Relaxed structures: I4/mmm HfH2(101) on Im-3m Ra(110)

8 cells of HfH2(101) on 4 of Ra(110), with [12-1] along [1-13]; the film is strained by +3.4% and −3.0% in the plane and −0.1% along its normal. The learned potential PET-MAD placed the film on the substrate, for up to three pairs of terminations. DFT then relaxed up to 6 Å on each side of the interface, with the rest of the substrate held and the rest of the film rigid, and the same atoms of each slab alone.

The interface (64 H, 32 Hf and 16 Ra atoms), relaxed in r2SCAN+rVV10:
112
Lattice="1.5002 8.4865 0 -9.0014 0 0 0 0 38.4" pbc="T T F"
Ra -7.441 2.118 7.382
Ra -2.94 2.118 7.382
Ra -4.441 6.362 7.382
Ra 0.06 6.362 7.382
Ra -4.501 0 11.285
Ra 0 0 11.285
Ra -6.001 4.243 11.285
Ra -1.5 4.243 11.285
Ra -7.403 2.082 14.905
Ra -2.897 2.088 14.936
Ra -4.391 6.337 14.945
Ra 0.106 6.327 14.905
Ra -5.767 4.157 18.58
Ra -7.374 8.411 18.648
Ra -4.385 0.007 18.712
Ra -1.286 4.264 18.68
H -1.801 0.233 21.283
H -4.964 1.299 21.266
H -8.207 2.382 21.265
H -2.337 3.473 21.281
H -5.587 4.505 21.287
H 0.199 5.54 21.319
H -2.918 6.673 21.296
H -6.183 7.713 21.262
Hf -6.915 0.991 21.999
Hf -1.088 2.012 22.018
Hf -4.278 3.103 21.996
Hf -7.5 4.143 22.048
Hf -4.858 6.315 21.977
Hf -1.689 5.231 22.105
Hf 0.947 7.308 22.076
Hf -2.217 8.405 22.117
H -8.78 0.605 22.713
H -2.965 1.698 22.703
H -6.147 2.742 22.694
H -0.364 3.792 22.727
H -3.575 4.88 22.699
H -6.718 5.909 22.705
H -0.919 6.982 22.75
H -4.106 8.057 22.715
H -6.684 0.967 24.02
H -0.864 2.029 24.036
H -4.056 3.095 24.017
H -7.24 4.144 24.047
H -4.631 6.277 24.009
H -1.429 5.209 24.085
H 1.199 7.329 24.065
H -1.992 8.399 24.088
Hf -8.556 0.618 24.749
Hf -5.924 2.727 24.738
Hf -6.491 5.911 24.747
Hf -2.74 1.689 24.757
Hf -0.118 3.793 24.764
Hf -3.32 4.866 24.755
Hf -0.682 6.978 24.782
Hf -3.882 8.041 24.761
H -1.419 0.261 25.429
H -4.609 1.314 25.425
H -7.79 2.372 25.423
H -1.988 3.445 25.427
H -5.182 4.489 25.419
H 0.646 5.552 25.433
H -2.555 6.62 25.433
H -5.745 7.675 25.42
H -8.264 0.574 26.789
H -2.451 1.634 26.789
H -5.639 2.695 26.789
H 0.175 3.756 26.789
H -3.013 4.817 26.789
H -6.201 5.878 26.789
H -0.388 6.939 26.789
H -3.576 7.999 26.789
Hf -1.149 0.206 27.453
Hf -4.337 1.267 27.453
Hf -7.525 2.328 27.453
Hf -1.712 3.389 27.453
Hf -4.9 4.449 27.453
Hf 0.914 5.51 27.453
Hf -2.274 6.571 27.453
Hf -5.462 7.632 27.453
H -6.214 0.9 28.191
H -0.4 1.961 28.191
H -3.588 3.022 28.191
H -6.776 4.083 28.191
H -0.963 5.144 28.191
H -4.151 6.205 28.191
H -7.339 7.265 28.191
H -1.526 8.326 28.191
H -0.927 0.099 29.524
H -4.115 1.16 29.524
H -7.303 2.221 29.524
H -1.49 3.281 29.524
H -4.678 4.342 29.524
H -7.866 5.403 29.524
H -2.053 6.464 29.524
H -5.24 7.525 29.524
Hf -5.982 0.8 30.206
Hf -0.169 1.861 30.206
Hf -3.357 2.921 30.206
Hf -6.545 3.982 30.206
Hf -0.732 5.043 30.206
Hf -3.92 6.104 30.206
Hf -7.108 7.165 30.206
Hf -1.294 8.226 30.206
H -7.885 0.448 31
H -2.072 1.509 31
H -5.26 2.57 31
H 0.554 3.631 31
H -2.634 4.692 31
H -5.822 5.752 31
H -0.009 6.813 31
H -3.197 7.874 31

The strained slab of I4/mmm HfH2(101) alone (64 H and 32 Hf atoms), relaxed in r2SCAN+rVV10:
96
Lattice="1.5002 8.4865 0 -9.0014 0 0 0 0 23.04" pbc="T T F"
H -1.881 0.281 6.618
H -5.069 1.342 6.618
H -8.257 2.402 6.618
H -2.444 3.463 6.618
H -5.632 4.524 6.618
H 0.182 5.585 6.618
H -3.006 6.646 6.618
H -6.194 7.707 6.618
Hf -6.981 0.987 7.462
Hf -1.168 2.048 7.462
Hf -4.356 3.109 7.462
Hf -7.544 4.17 7.462
Hf -1.73 5.231 7.462
Hf -4.918 6.291 7.462
Hf 0.895 7.352 7.462
Hf -2.293 8.413 7.462
H -8.852 0.628 8.094
H -3.039 1.689 8.094
H -6.227 2.75 8.094
H -0.413 3.811 8.094
H -3.601 4.871 8.094
H -6.789 5.932 8.094
H -0.976 6.993 8.094
H -4.164 8.054 8.094
H -6.745 0.966 9.434
H -0.932 2.027 9.435
H -4.12 3.088 9.434
H -7.308 4.149 9.435
H -1.494 5.209 9.435
H -4.682 6.27 9.435
H 1.131 7.331 9.435
H -2.057 8.392 9.435
Hf -8.601 0.604 10.165
Hf -2.788 1.665 10.165
Hf -5.976 2.725 10.165
Hf -0.162 3.786 10.165
Hf -3.35 4.847 10.165
Hf -6.538 5.908 10.165
Hf -0.725 6.969 10.165
Hf -3.913 8.03 10.165
H -1.469 0.241 10.833
H -4.657 1.302 10.833
H -7.845 2.363 10.833
H -2.031 3.424 10.833
H -5.219 4.485 10.833
H 0.594 5.545 10.833
H -2.594 6.606 10.833
H -5.782 7.667 10.833
H -8.315 0.553 12.193
H -2.502 1.614 12.193
H -5.69 2.675 12.193
H 0.124 3.736 12.193
H -3.064 4.797 12.193
H -6.252 5.857 12.193
H -0.439 6.918 12.193
H -3.627 7.979 12.193
Hf -1.2 0.186 12.857
Hf -4.388 1.247 12.857
Hf -7.576 2.308 12.857
Hf -1.763 3.368 12.857
Hf -4.951 4.429 12.857
Hf 0.863 5.49 12.857
Hf -2.325 6.551 12.857
Hf -5.513 7.612 12.857
H -6.265 0.88 13.594
H -0.451 1.941 13.594
H -3.639 3.002 13.594
H -6.827 4.063 13.594
H -1.014 5.123 13.594
H -4.202 6.184 13.594
H -7.39 7.245 13.594
H -1.577 8.306 13.594
H -0.978 0.079 14.928
H -4.166 1.14 14.928
H -7.354 2.2 14.928
H -1.541 3.261 14.928
H -4.729 4.322 14.928
H -7.917 5.383 14.928
H -2.103 6.444 14.928
H -5.292 7.505 14.928
Hf -6.034 0.779 15.61
Hf -0.22 1.84 15.61
Hf -3.408 2.901 15.61
Hf -6.596 3.962 15.61
Hf -0.783 5.023 15.61
Hf -3.971 6.084 15.61
Hf -7.159 7.144 15.61
Hf -1.345 8.205 15.61
H -7.936 0.428 16.404
H -2.123 1.489 16.404
H -5.311 2.55 16.404
H 0.503 3.61 16.404
H -2.685 4.671 16.404
H -5.873 5.732 16.404
H -0.06 6.793 16.404
H -3.248 7.854 16.404
